Relaxed structures from a DFT study of a Ga vacancy near the interface of Al2O3 on GaN(0001)

They can include metastable forms and reference structures, such as a clean host or a free molecule. Learned potentials proposed many of the starting structures, and made any amorphous part.

A periodic cell (Al52Ga74H4N75O79, charge +2, net moment 1 μB), relaxed in r2SCAN:
284
Lattice="11.4785 0 0 -0.4415 11.47 0 -0.3313 -0.3754 23.6772" pbc="T T T"
N 7.856 5.504 0.044
N 0.791 10.098 0.043
N 8.737 2.468 0.111
N 2.522 4.014 0.091
N 10.949 4.796 0.129
N 6.534 0.184 0.229
N 0.332 1.699 0.193
N 4.745 6.271 0.165
N 6.958 8.561 0.153
N 3.901 9.374 0.19
N 1.68 7.071 0.257
N 10.042 7.839 0.3
N 9.15 10.897 0.289
Ga 5.154 1.494 0.666
Ga 2.155 2.203 0.695
Ga 7.35 3.745 0.666
Ga 4.309 4.478 0.747
Ga 2.542 10.637 0.735
Ga 8.294 0.745 0.838
Ga 10.469 3.02 0.761
Ga 1.219 5.252 0.795
Ga 9.569 6.01 0.795
Ga 6.549 6.757 0.762
Ga 3.481 7.581 0.804
Ga 0.339 8.369 0.826
Ga 5.666 9.84 0.812
Ga 10.962 11.349 0.786
Ga 8.677 9.092 0.873
N 5.178 1.461 2.666
N 2.106 2.221 2.675
N 10.495 2.992 2.723
N 7.388 3.745 2.68
N 4.3 4.506 2.72
N 1.22 5.279 2.748
N 6.523 6.8 2.731
N 2.536 10.642 2.713
N 10.949 11.397 2.742
N 8.278 0.715 2.773
N 9.603 6.026 2.754
N 3.433 7.578 2.753
N 0.349 8.348 2.776
N 8.713 9.108 2.805
N 5.643 9.875 2.757
Ga 3.427 0.96 3.327
Ga 0.349 1.724 3.341
Ga 5.634 3.233 3.325
Ga 2.543 3.994 3.35
Ga 7.83 5.512 3.348
Ga 4.757 6.287 3.344
Ga 3.867 9.374 3.345
Ga 6.5 0.206 3.35
Ga 8.72 2.505 3.358
Ga 10.934 4.767 3.375
Ga 1.673 7.056 3.37
Ga 10.043 7.815 3.354
Ga 6.943 8.582 3.381
Ga 0.791 10.135 3.378
Ga 9.167 10.907 3.363
N 6.508 0.208 5.311
N 3.415 0.967 5.304
N 0.342 1.731 5.316
N 8.735 2.496 5.33
N 5.633 3.248 5.301
N 2.529 4.007 5.326
N 7.838 5.535 5.317
N 4.749 6.309 5.312
N 1.662 7.059 5.339
N 10.038 7.824 5.321
N 6.949 8.603 5.335
N 3.864 9.378 5.315
N 9.169 10.91 5.327
N 10.932 4.776 5.351
N 0.777 10.133 5.355
Ga 11.365 -0.038 5.924
Ga 8.274 0.711 5.939
Ga 5.18 1.472 5.94
Ga 7.395 3.757 5.944
Ga 4.304 4.522 5.92
Ga 9.594 6.044 5.944
Ga 6.518 6.811 5.936
Ga 3.435 7.591 5.923
Ga 0.32 8.326 5.893
Ga 8.723 9.119 5.91
Ga 5.633 9.897 5.933
Ga 2.561 10.66 5.924
Ga 2.099 2.23 5.972
Ga 10.498 2.991 5.973
Ga 1.216 5.277 5.969
N -0.095 -0.048 7.923
N 8.289 0.701 7.905
N 5.161 1.469 7.899
N 7.405 3.763 7.908
N 4.292 4.541 7.875
N 9.592 6.062 7.935
N 6.526 6.83 7.894
N 3.418 7.611 7.897
N 0.303 8.331 7.891
N 8.731 9.139 7.876
N 5.63 9.914 7.888
N 2.538 10.655 7.924
N 2.091 2.239 7.951
N 10.519 2.989 7.955
N 1.197 5.304 7.979
Ga 0.77 10.118 8.295
Ga 6.508 0.233 8.543
Ga 8.732 2.479 8.531
Ga 5.615 3.26 8.491
Ga 4.755 6.32 8.49
Ga 1.665 7.1 8.462
Ga 10.004 7.85 8.511
Ga 6.955 8.633 8.479
Ga 3.886 9.392 8.531
Ga 9.175 10.909 8.534
Ga 3.413 0.972 8.593
Ga 0.352 1.709 8.628
Ga 2.557 4.024 8.564
Ga 10.888 4.787 8.582
Ga 7.824 5.547 8.555
N 5.589 3.275 10.416
N 4.751 6.357 10.416
N 7.004 8.657 10.412
N 6.513 0.284 10.499
N 8.754 2.463 10.474
N 2.538 4.091 10.53
N 7.793 5.528 10.527
N 3.957 9.425 10.464
N 9.263 10.848 10.479
N 3.36 0.93 10.553
N 0.364 1.596 10.631
N 10.862 4.794 10.572
N 1.648 7.357 10.594
N 0.671 8.381 10.663
N 0.969 9.614 10.709
Ga 7.349 3.682 11.046
Ga 8.755 9.104 11.043
Ga 4.355 4.591 11.096
Ga 1.166 5.37 11.074
Ga 6.499 6.876 11.087
Ga 3.553 7.687 11.134
Ga 5.71 9.958 11.071
Ga 8.298 0.685 11.171
Ga 5.139 1.538 11.175
Ga 2.119 2.27 11.245
Ga 10.489 2.901 11.168
Ga 2.675 10.598 11.269
Ga -0.539 11.247 11.328
Ga 9.444 5.755 11.447
H 8.424 0.533 12.69
O 6.662 7.399 12.824
O 9.211 8.838 12.783
O 4.8 1.972 12.924
O 7.323 3.363 12.863
O 4.796 4.797 12.914
O 1.094 5.092 12.867
O 3.928 7.516 12.907
O 5.402 9.981 12.877
O -0.125 10.72 13.026
O 1.834 2.515 13.068
O 10.379 3.043 13.067
O 2.636 10.858 13.108
O 9.017 6.04 13.19
O 0.253 7.831 13.494
Al 8.223 7.667 13.694
Al 5.607 3.318 13.763
Al 0.485 3.64 13.84
Al 5.37 8.361 13.835
Al 8.709 2.905 13.913
Al 4.056 6.066 13.95
Al 10.731 9.186 14.028
Al 4.237 10.849 13.951
Al 0.858 6.377 14.082
Al 1.194 11.235 14.336
Al 2.831 2.464 14.571
O 8.653 1.304 14.705
O 2.491 6.139 14.811
O 7.014 8.618 14.842
O -0.298 5.153 14.856
O 5.527 0.48 15
O 4.143 3.626 15.007
Al 9.321 5.699 15.019
O 5.149 6.862 15.045
O 4.309 9.399 14.983
O 0.382 0.867 15.078
O 9.528 7.567 15.122
O 9.481 10.216 15.105
O 3.017 0.802 15.23
O 6.668 2.957 15.216
O 8.973 3.975 15.232
Al 10.141 0.485 15.342
O 0.766 9.784 15.286
O 1.364 3.184 15.401
Al 7.036 1.15 15.583
O 7.517 5.893 15.729
Al 8.024 9.624 15.926
Al 6.536 7.317 16.156
Al 7.447 4.177 16.344
Al 4.503 0.844 16.506
Al 2.437 6.483 16.548
O 7.309 11.088 16.529
Al 0.614 1.954 16.631
Al -0.144 5.01 16.657
Al 4.076 9.146 16.673
O 10.326 1.377 16.842
Al 4.349 3.966 16.753
O 2.578 8.219 16.838
O 0.757 6.445 16.875
Al 0.997 9.159 16.898
O 9.748 5.796 16.972
Al 9.614 7.586 17.049
O 7.972 8.286 17.105
O 6.166 1.412 17.194
O 3.826 2.367 17.284
O 5.923 4.487 17.404
O 5.325 8.032 17.356
O 10.779 8.886 17.411
O 3.969 10.751 17.449
O -0.057 3.499 17.532
O 3.245 5.21 17.452
O 8.511 3.79 17.805
Al 9.594 2.437 18.029
Al 7.175 0.344 18.066
O 1.517 1.367 18.087
O 1.564 9.859 18.492
Al 9.061 5.332 18.713
O 8.506 1.174 18.761
Al 3.301 2.318 18.973
O 9.7 7.209 18.992
Al 5.07 7.67 19.078
Al 10.278 9.303 19.102
Al 1.531 -0.018 19.211
Al 5.888 4.632 19.231
O 5.911 10.778 19.23
O -0.627 11.012 19.305
Al 0.303 3.453 19.417
O 2.122 3.663 19.353
Al 2.924 5.311 19.392
O 3.746 8.811 19.426
O 8.687 10.109 19.36
Al 4.093 10.653 19.359
O 10.574 2.171 19.526
O 10.713 4.95 19.463
O 4.646 6.008 19.454
O 1.672 6.64 19.456
O 3.393 0.607 19.605
Al 9.863 0.486 19.69
O 4.795 3.267 19.685
O 7.535 5.207 19.717
Al 1.94 8.443 19.657
Al -0.195 6.663 19.821
O 6.501 8.084 19.945
Al 7.115 9.677 19.864
O 0.107 8.499 20.078
O 1.574 -0.273 21.143
O 0.531 3.616 21.331
O 3.033 5.133 21.312
O 3.978 10.626 21.327
O 9.318 0.626 21.421
O 6.723 2.08 21.355
O 5.804 4.767 21.534
O 2.032 8.653 21.477
O 3.399 2.286 21.568
Al 5.231 2.935 21.558
O 8.959 3.858 21.587
Al 7.601 5.133 21.65
O 10.783 6.321 21.564
O 7.236 9.758 21.637
Al 3.162 0.46 21.673
O 8.021 6.922 21.737
O 4.825 7.647 21.751
O 10.028 9.265 21.755
Al 0.468 9.598 21.762
Al 8.344 2.132 21.892
Al 2.23 3.64 21.877
Al 10.603 4.522 21.918
Al 6.628 8.069 21.886
Al 4.474 5.898 21.97
Al 3.66 9.008 22.007
Al 9.628 7.529 22.145
Al 8.758 10.476 22.144
H -0.021 1.306 22.849
H 6.236 -0.217 22.884
H 1.342 6.722 22.913
N 3.088 0.519 23.657
N 5.255 2.874 23.658

A periodic cell (Al52Ga74H4N75O79, charge +2, net moment 1 μB), relaxed in r2SCAN:
284
Lattice="11.4785 0 0 -0.4415 11.47 0 -0.3313 -0.3754 23.6772" pbc="T T T"
N 7.863 5.502 0.047
N 0.795 10.095 0.044
N 8.741 2.464 0.113
N 2.529 4.009 0.088
N 10.953 4.793 0.129
N 6.541 0.179 0.231
N 0.337 1.695 0.192
N 4.753 6.267 0.167
N 6.964 8.558 0.155
N 3.907 9.37 0.189
N 1.686 7.068 0.256
N 10.047 7.837 0.298
N 9.153 10.893 0.292
Ga 5.162 1.49 0.667
Ga 2.161 2.198 0.693
Ga 7.357 3.743 0.669
Ga 4.316 4.473 0.746
Ga 2.548 10.633 0.735
Ga 8.299 0.741 0.844
Ga 10.474 3.016 0.762
Ga 1.226 5.247 0.792
Ga 9.576 6.01 0.799
Ga 6.557 6.755 0.765
Ga 3.489 7.577 0.804
Ga 0.344 8.364 0.826
Ga 5.672 9.835 0.815
Ga 10.966 11.346 0.788
Ga 8.684 9.088 0.88
N 5.191 1.455 2.667
N 2.116 2.212 2.672
N 10.504 2.987 2.723
N 7.402 3.743 2.682
N 4.314 4.5 2.717
N 1.232 5.27 2.743
N 6.537 6.798 2.735
N 2.548 10.634 2.71
N 10.956 11.392 2.741
N 8.288 0.709 2.779
N 9.617 6.028 2.761
N 3.449 7.572 2.751
N 0.361 8.342 2.775
N 8.726 9.103 2.814
N 5.654 9.868 2.762
Ga 3.439 0.952 3.325
Ga 0.358 1.718 3.342
Ga 5.648 3.227 3.324
Ga 2.557 3.985 3.344
Ga 4.772 6.28 3.344
Ga 6.51 0.198 3.358
Ga 8.731 2.5 3.363
Ga 10.946 4.761 3.373
Ga 7.846 5.511 3.352
Ga 1.687 7.048 3.361
Ga 10.061 7.815 3.371
Ga 6.956 8.579 3.391
Ga 3.876 9.367 3.35
Ga 0.802 10.132 3.377
Ga 9.178 10.903 3.372
N 6.519 0.195 5.322
N 3.43 0.956 5.297
N 0.352 1.722 5.315
N 8.747 2.491 5.335
N 5.655 3.239 5.299
N 2.551 3.993 5.315
N 10.949 4.769 5.346
N 7.863 5.535 5.322
N 4.776 6.299 5.312
N 1.688 7.041 5.323
N 3.873 9.365 5.318
N 0.79 10.131 5.343
N 9.179 10.908 5.336
N 10.071 7.83 5.351
N 6.967 8.602 5.35
Ga 11.381 -0.049 5.941
Ga 8.284 0.707 5.948
Ga 5.189 1.466 5.937
Ga 7.413 3.758 5.947
Ga 4.324 4.51 5.914
Ga 9.62 6.038 5.946
Ga 6.542 6.808 5.942
Ga 3.453 7.572 5.92
Ga 0.381 8.326 5.897
Ga 8.739 9.125 5.927
Ga 5.635 9.885 5.947
Ga 2.566 10.652 5.932
Ga 2.112 2.216 5.961
Ga 10.513 2.985 5.973
Ga 1.239 5.262 5.955
N -0.093 -0.057 7.921
N 8.285 0.7 7.919
N 5.169 1.468 7.895
N 2.101 2.213 7.937
N 7.429 3.779 7.912
N 4.321 4.523 7.865
N 1.231 5.256 7.949
N 9.637 6.079 7.947
N 6.565 6.833 7.904
N 3.453 7.571 7.891
N 0.422 8.31 7.892
N 8.764 9.138 7.917
N 5.623 9.89 7.913
N 2.547 10.647 7.906
N 10.526 2.992 7.957
Ga 10.111 7.874 8.38
Ga 0.787 10.122 8.412
Ga 6.499 0.219 8.538
Ga 8.741 2.485 8.532
Ga 5.644 3.251 8.49
Ga 4.798 6.296 8.483
Ga 1.731 7.017 8.526
Ga 6.975 8.634 8.497
Ga 3.853 9.36 8.524
Ga 3.421 0.949 8.582
Ga 0.357 1.704 8.612
Ga 2.591 3.983 8.552
Ga 10.927 4.787 8.586
Ga 7.869 5.562 8.565
Ga 9.184 10.927 8.56
N 5.637 3.252 10.417
N 4.811 6.315 10.405
N 10.594 8.177 10.436
N 6.97 8.686 10.442
N 6.45 0.243 10.49
N 3.344 0.891 10.547
N 8.756 2.5 10.478
N 2.608 3.999 10.513
N 7.874 5.584 10.546
N 3.762 9.316 10.475
N 0.683 9.921 10.45
N 9.204 10.952 10.528
N 0.353 1.661 10.626
N 10.944 4.832 10.572
N 0.039 8.846 10.847
Ga 1.339 5.397 11.02
Ga 7.376 3.733 11.053
Ga 4.392 4.553 11.08
Ga 6.515 6.878 11.104
Ga 3.423 7.493 11.083
Ga 5.551 9.922 11.053
Ga 8.211 0.755 11.174
Ga 5.118 1.521 11.166
Ga 2.132 2.252 11.241
Ga 10.5 2.97 11.154
Ga 8.549 9.349 11.238
Ga 2.533 10.579 11.258
Ga 11.301 -0.045 11.397
Ga 9.542 5.782 11.477
H 8.277 0.574 12.697
O 1.104 5.089 12.83
O 6.621 7.403 12.843
O 4.797 1.943 12.923
O 7.323 3.378 12.864
O 4.793 4.773 12.909
O 3.876 7.462 12.867
O 9.114 8.88 12.866
O 5.309 9.977 12.862
O -0.212 10.748 13.049
O 1.829 2.496 13.065
O 10.378 3.056 13.06
O 2.545 10.836 13.09
O 9.021 6.068 13.194
O 0.2 7.833 13.494
Al 8.164 7.655 13.738
Al 5.602 3.302 13.755
Al 0.496 3.647 13.823
Al 5.295 8.363 13.826
Al 8.709 2.91 13.911
Al 4.028 6.036 13.939
Al 0.855 6.38 14.036
Al 4.156 10.878 13.954
Al 10.675 9.175 14.082
Al 1.142 11.22 14.333
Al 2.823 2.444 14.569
O 8.653 1.309 14.707
O -0.29 5.166 14.845
O 2.464 6.133 14.809
O 6.96 8.63 14.862
O 5.528 0.461 15.002
O 4.134 3.613 14.999
Al 9.33 5.712 15.015
O 5.103 6.863 15.035
O 4.238 9.404 14.969
O 0.373 0.862 15.11
O 9.514 7.591 15.135
O 3.031 0.767 15.197
O 6.666 2.954 15.21
O 8.969 3.989 15.224
O 9.454 10.221 15.154
O 0.724 9.768 15.288
Al 10.127 0.485 15.368
O 1.36 3.175 15.393
Al 7.03 1.148 15.583
O 7.499 5.91 15.69
Al 7.986 9.624 15.948
Al 6.496 7.315 16.149
Al 7.441 4.189 16.326
Al 4.505 0.837 16.507
Al 2.417 6.479 16.546
O 7.295 11.099 16.545
Al 0.6 1.964 16.641
Al 4.339 3.963 16.745
Al -0.152 5.017 16.652
Al 4.047 9.147 16.667
O 2.554 8.216 16.839
O 10.309 1.388 16.858
O 0.744 6.444 16.912
Al 0.975 9.15 16.904
O 9.733 5.801 16.958
Al 9.589 7.59 17.067
O 7.941 8.276 17.114
O 6.155 1.421 17.195
O 3.812 2.36 17.273
O 5.296 8.031 17.349
O 5.916 4.497 17.387
O 3.238 5.207 17.445
O 10.758 8.887 17.423
O -0.058 3.507 17.527
O 3.962 10.749 17.45
O 8.499 3.8 17.795
Al 9.574 2.446 18.04
Al 7.161 0.359 18.077
O 1.507 1.372 18.093
O 1.551 9.859 18.491
Al 9.054 5.335 18.714
O 8.49 1.186 18.777
Al 3.298 2.318 18.968
O 9.686 7.197 18.993
Al 5.062 7.672 19.075
Al 10.276 9.316 19.112
Al 1.529 -0.016 19.214
Al 5.885 4.632 19.219
O 5.903 10.782 19.235
O -0.631 11.021 19.314
Al 0.302 3.455 19.414
O 2.122 3.663 19.351
Al 2.922 5.311 19.391
O 4.644 6.006 19.446
O 3.737 8.811 19.427
O 8.681 10.116 19.356
Al 4.087 10.651 19.361
O 10.565 2.18 19.527
O 10.707 4.947 19.458
O 1.671 6.638 19.465
O 3.389 0.606 19.601
Al 9.856 0.493 19.694
O 4.796 3.264 19.674
O 7.529 5.203 19.715
Al 1.934 8.441 19.658
Al -0.199 6.659 19.815
O 6.494 8.088 19.939
Al 7.11 9.68 19.863
O 0.1 8.495 20.074
O 1.575 -0.273 21.146
O 0.533 3.618 21.328
O 3.037 5.13 21.311
O 3.976 10.624 21.325
O 9.318 0.625 21.426
O 6.725 2.077 21.353
O 5.803 4.764 21.535
O 2.028 8.653 21.477
O 3.403 2.284 21.565
Al 5.234 2.933 21.557
O 8.959 3.856 21.587
Al 7.601 5.131 21.65
O 10.78 6.317 21.56
O 7.236 9.757 21.636
Al 3.164 0.459 21.676
O 8.02 6.92 21.734
O 4.825 7.644 21.749
O 10.027 9.265 21.753
Al 0.468 9.598 21.767
Al 8.344 2.13 21.895
Al 2.233 3.638 21.875
Al 10.603 4.52 21.919
Al 6.628 8.068 21.886
Al 4.476 5.895 21.974
Al 3.66 9.005 22.006
Al 9.628 7.527 22.144
Al 8.758 10.475 22.147
H -0.017 1.301 22.847
H 6.245 -0.223 22.887
H 1.349 6.72 22.912
N 3.095 0.515 23.657
N 5.262 2.869 23.658

A periodic cell (Al52Ga74H4N75O79, charge +2, net moment 1 μB), relaxed in r2SCAN:
284
Lattice="11.4785 0 0 -0.4415 11.47 0 -0.3313 -0.3754 23.6772" pbc="T T T"
N 7.859 5.506 0.049
N 0.794 10.1 0.042
N 8.739 2.468 0.112
N 2.526 4.015 0.089
N 10.951 4.798 0.131
N 6.538 0.185 0.231
N 0.335 1.702 0.19
N 4.748 6.273 0.167
N 6.962 8.562 0.157
N 3.905 9.376 0.19
N 1.684 7.074 0.257
N 10.045 7.841 0.299
N 9.151 10.897 0.289
Ga 5.159 1.496 0.667
Ga 2.159 2.204 0.693
Ga 7.354 3.747 0.668
Ga 4.312 4.481 0.747
Ga 2.547 10.639 0.732
Ga 8.297 0.746 0.84
Ga 10.471 3.021 0.76
Ga 1.223 5.254 0.792
Ga 9.573 6.014 0.799
Ga 6.553 6.759 0.766
Ga 3.486 7.584 0.805
Ga 0.341 8.371 0.825
Ga 5.67 9.841 0.815
Ga 10.964 11.352 0.781
Ga 8.681 9.093 0.879
N 5.189 1.466 2.668
N 2.114 2.225 2.672
N 10.5 2.995 2.721
N 7.397 3.751 2.681
N 4.309 4.512 2.72
N 1.227 5.283 2.744
N 6.53 6.807 2.738
N 2.547 10.648 2.709
N 10.952 11.402 2.735
N 8.285 0.716 2.777
N 9.611 6.035 2.761
N 3.442 7.583 2.754
N 0.355 8.353 2.776
N 8.721 9.112 2.814
N 5.65 9.878 2.762
Ga 3.437 0.966 3.325
Ga 0.356 1.727 3.337
Ga 5.643 3.24 3.326
Ga 2.552 3.999 3.346
Ga 4.765 6.293 3.349
Ga 6.507 0.208 3.357
Ga 8.725 2.508 3.358
Ga 10.942 4.769 3.369
Ga 7.837 5.519 3.351
Ga 1.681 7.06 3.366
Ga 10.055 7.823 3.365
Ga 6.95 8.588 3.391
Ga 3.873 9.379 3.35
Ga 0.801 10.146 3.366
Ga 9.176 10.912 3.369
N 6.517 0.209 5.321
N 3.431 0.979 5.3
N 0.352 1.733 5.309
N 8.739 2.5 5.329
N 5.647 3.26 5.301
N 2.543 4.016 5.319
N 10.942 4.774 5.342
N 7.848 5.547 5.322
N 4.762 6.32 5.319
N 1.673 7.064 5.335
N 10.059 7.836 5.347
N 3.87 9.384 5.321
N 0.794 10.154 5.33
N 9.183 10.917 5.336
N 6.959 8.613 5.352
Ga 11.387 -0.036 5.934
Ga 8.284 0.716 5.946
Ga 5.194 1.486 5.938
Ga 7.408 3.767 5.949
Ga 4.316 4.531 5.922
Ga 9.609 6.038 5.933
Ga 3.441 7.596 5.927
Ga 0.362 8.362 5.882
Ga 8.73 9.135 5.918
Ga 5.634 9.901 5.95
Ga 2.565 10.674 5.924
Ga 2.108 2.24 5.96
Ga 10.504 2.988 5.966
Ga 1.224 5.279 5.961
Ga 6.529 6.82 5.951
N -0.077 -0.037 7.923
N 8.294 0.696 7.913
N 5.188 1.496 7.895
N 2.099 2.253 7.934
N 10.515 2.98 7.937
N 7.429 3.785 7.912
N 4.309 4.556 7.878
N 9.622 6.065 7.937
N 6.538 6.845 7.912
N 3.414 7.615 7.907
N 0.366 8.383 7.876
N 8.758 9.141 7.914
N 5.628 9.908 7.916
N 2.559 10.688 7.908
N 1.203 5.297 7.961
Ga 10.077 7.857 8.332
Ga 0.807 10.168 8.435
Ga 6.51 0.236 8.545
Ga 8.734 2.48 8.54
Ga 5.642 3.285 8.5
Ga 4.758 6.337 8.502
Ga 1.664 7.088 8.462
Ga 6.971 8.643 8.51
Ga 3.86 9.401 8.53
Ga 9.201 10.929 8.55
Ga 3.436 1.004 8.568
Ga 0.361 1.725 8.618
Ga 2.573 4.029 8.555
Ga 10.902 4.758 8.589
Ga 7.846 5.568 8.576
N 5.64 3.328 10.425
N 4.71 6.406 10.43
N 7.038 8.691 10.446
N 6.485 0.264 10.497
N 3.413 1.021 10.523
N 8.725 2.448 10.482
N 2.579 4.067 10.521
N 7.864 5.603 10.54
N 3.789 9.423 10.481
N 9.306 10.889 10.496
N 0.378 1.659 10.62
N 10.852 4.671 10.555
N 1.374 7.109 10.588
N 0.284 8 10.585
N 10.55 7.638 10.677
Ga 7.404 3.763 11.064
Ga 4.371 4.614 11.094
Ga 1.136 5.209 11.076
Ga 6.501 6.895 11.092
Ga 8.782 9.194 11.134
Ga 5.64 9.944 11.072
Ga 8.269 0.687 11.178
Ga 5.184 1.588 11.172
Ga 2.14 2.292 11.241
Ga 10.454 2.891 11.175
Ga 3.403 7.672 11.151
Ga 2.605 10.748 11.231
Ga -0.056 -0.103 11.331
Ga 9.606 5.913 11.399
H 8.364 0.482 12.694
O 6.606 7.392 12.838
O 4.816 1.964 12.927
O 7.322 3.372 12.868
O 4.785 4.795 12.918
O 1.071 5.024 12.883
O 3.841 7.494 12.908
O 9.151 8.854 12.86
O 5.336 9.968 12.87
O -0.131 10.676 12.979
O 1.838 2.475 13.067
O 10.371 2.99 13.084
O 2.592 10.88 13.078
O 9.027 6.055 13.167
O 0.228 7.794 13.514
Al 8.173 7.637 13.708
Al 5.609 3.321 13.763
Al 5.313 8.359 13.838
Al 8.702 2.9 13.917
Al 0.471 3.586 13.855
Al 4.019 6.048 13.955
Al 4.188 10.866 13.953
Al 0.841 6.334 14.074
Al 10.69 9.136 14.057
Al 1.164 11.213 14.316
Al 2.834 2.438 14.57
O 8.638 1.297 14.705
O 2.46 6.104 14.826
O -0.309 5.132 14.874
O 6.973 8.615 14.851
O 5.524 0.466 15.003
O 4.135 3.614 15.004
Al 9.32 5.698 14.987
O 5.104 6.866 15.043
O 4.253 9.404 14.976
O 0.361 0.849 15.055
O 9.519 7.571 15.132
O 9.467 10.209 15.126
O 3.024 0.766 15.215
O 6.661 2.953 15.22
O 8.964 3.976 15.231
Al 10.121 0.474 15.345
O 0.742 9.77 15.278
O 1.366 3.145 15.404
Al 7.026 1.145 15.585
O 7.495 5.898 15.687
Al 8 9.614 15.928
Al 6.507 7.311 16.15
Al 7.445 4.183 16.334
Al 4.501 0.83 16.511
O 7.299 11.084 16.533
Al 0.604 1.939 16.629
Al 2.408 6.465 16.56
Al 4.343 3.959 16.749
Al -0.18 5.006 16.674
Al 4.049 9.136 16.67
O 10.319 1.368 16.84
O 2.553 8.205 16.837
O 0.735 6.424 16.921
Al 0.98 9.155 16.896
O 9.713 5.794 16.975
Al 9.594 7.582 17.054
O 7.949 8.275 17.107
O 6.156 1.405 17.198
O 3.819 2.357 17.28
O 5.918 4.495 17.396
O 5.303 8.026 17.352
O 10.765 8.881 17.414
O -0.071 3.486 17.529
O 3.239 5.199 17.456
O 3.961 10.74 17.452
O 8.501 3.784 17.804
Al 9.59 2.434 18.027
Al 7.17 0.342 18.069
O 1.508 1.351 18.077
O 1.556 9.853 18.489
Al 9.052 5.329 18.716
O 8.502 1.171 18.761
Al 3.307 2.316 18.974
O 9.692 7.207 18.999
Al 5.064 7.668 19.076
Al 10.272 9.296 19.106
Al 1.526 -0.024 19.209
Al 5.886 4.632 19.223
O 5.906 10.775 19.233
O -0.632 11.006 19.312
Al 0.299 3.447 19.416
O 2.119 3.653 19.355
Al 2.922 5.304 19.393
O 3.74 8.808 19.429
O 8.681 10.106 19.36
Al 4.089 10.649 19.359
O 10.57 2.166 19.527
O 10.709 4.946 19.455
O 4.644 6.005 19.454
O 1.674 6.634 19.466
O 3.391 0.604 19.603
Al 9.858 0.482 19.691
O 4.796 3.266 19.68
O 7.529 5.203 19.718
Al 1.936 8.438 19.658
Al -0.197 6.658 19.815
O 6.495 8.081 19.944
Al 7.11 9.673 19.864
O 0.105 8.494 20.078
O 1.575 -0.274 21.143
O 0.529 3.616 21.331
O 3.036 5.128 21.312
O 3.977 10.625 21.326
O 9.315 0.623 21.423
O 6.723 2.079 21.357
O 5.803 4.765 21.54
O 2.03 8.652 21.479
O 3.402 2.285 21.567
Al 5.233 2.936 21.56
O 8.958 3.858 21.588
O 10.78 6.316 21.561
O 7.234 9.755 21.637
Al 3.163 0.459 21.672
Al 7.6 5.132 21.651
O 8.019 6.92 21.738
O 4.825 7.646 21.753
O 10.027 9.264 21.755
Al 0.468 9.597 21.762
Al 8.344 2.13 21.893
Al 2.23 3.637 21.875
Al 10.602 4.522 21.921
Al 6.627 8.068 21.888
Al 4.474 5.897 21.972
Al 3.66 9.007 22.006
Al 9.628 7.527 22.143
Al 8.756 10.473 22.144
H -0.017 1.31 22.845
H 6.24 -0.217 22.887
H 1.348 6.727 22.913
N 3.093 0.521 23.656
N 5.259 2.875 23.66
